Relaxed crystal structures

NaCdGe (P21/c), relaxed in r2SCAN:
{"group": "P2_1/c", "cell": {"a": 6.245, "b": 5.727, "c": 8.545, "beta": 113.17}, "sites": [["Na", "4e", 0.1643, 0.1038, 0.3681], ["Cd", "4e", 0.4076, 0.6319, 0.2886], ["Ge", "4e", 0.1947, 0.594, 0.5166]]}

KCdGe (P21/c), relaxed in r2SCAN:
{"group": "P2_1/c", "cell": {"a": 6.373, "b": 6.469, "c": 8.893, "beta": 114.28}, "sites": [["K", "4e", 0.1844, 0.1127, 0.3749], ["Cd", "4e", 0.4008, 0.639, 0.2957], ["Ge", "4e", 0.2121, 0.5903, 0.5321]]}

NaZnGe (P21/c), relaxed in r2SCAN:
{"group": "P2_1/c", "cell": {"a": 5.902, "b": 5.603, "c": 8.082, "beta": 113.39}, "sites": [["Na", "4e", 0.1777, 0.1067, 0.3709], ["Zn", "4e", 0.4006, 0.6378, 0.2894], ["Ge", "4e", 0.2171, 0.5924, 0.5256]]}

NaHgGe (P21/c), relaxed in r2SCAN:
{"group": "P2_1/c", "cell": {"a": 6.012, "b": 5.882, "c": 8.733, "beta": 114.08}, "sites": [["Na", "4e", 0.1857, 0.1084, 0.3736], ["Hg", "4e", 0.3988, 0.6281, 0.2796], ["Ge", "4e", 0.1982, 0.598, 0.5155]]}

LiCdGe (P21/c), relaxed in r2SCAN:
{"group": "P2_1/c", "cell": {"a": 6.326, "b": 5.17, "c": 8.457, "beta": 116.25}, "sites": [["Li", "4e", 0.1145, 0.1134, 0.3717], ["Cd", "4e", 0.413, 0.6186, 0.293], ["Ge", "4e", 0.1743, 0.6136, 0.4985]]}

RbCdGe (P21/c), relaxed in r2SCAN:
{"group": "P2_1/c", "cell": {"a": 6.53, "b": 6.808, "c": 8.982, "beta": 114.37}, "sites": [["Rb", "4e", 0.1823, 0.1108, 0.379], ["Cd", "4e", 0.4036, 0.6449, 0.2979], ["Ge", "4e", 0.2276, 0.587, 0.5377]]}

NaHgGe (P21/c), relaxed in LDA:
{"group": "P2_1/c", "cell": {"a": 5.818, "b": 5.749, "c": 8.569, "beta": 113.35}, "sites": [["Na", "4e", 0.1909, 0.1077, 0.3779], ["Hg", "4e", 0.3987, 0.6264, 0.2765], ["Ge", "4e", 0.1996, 0.6003, 0.5132]]}
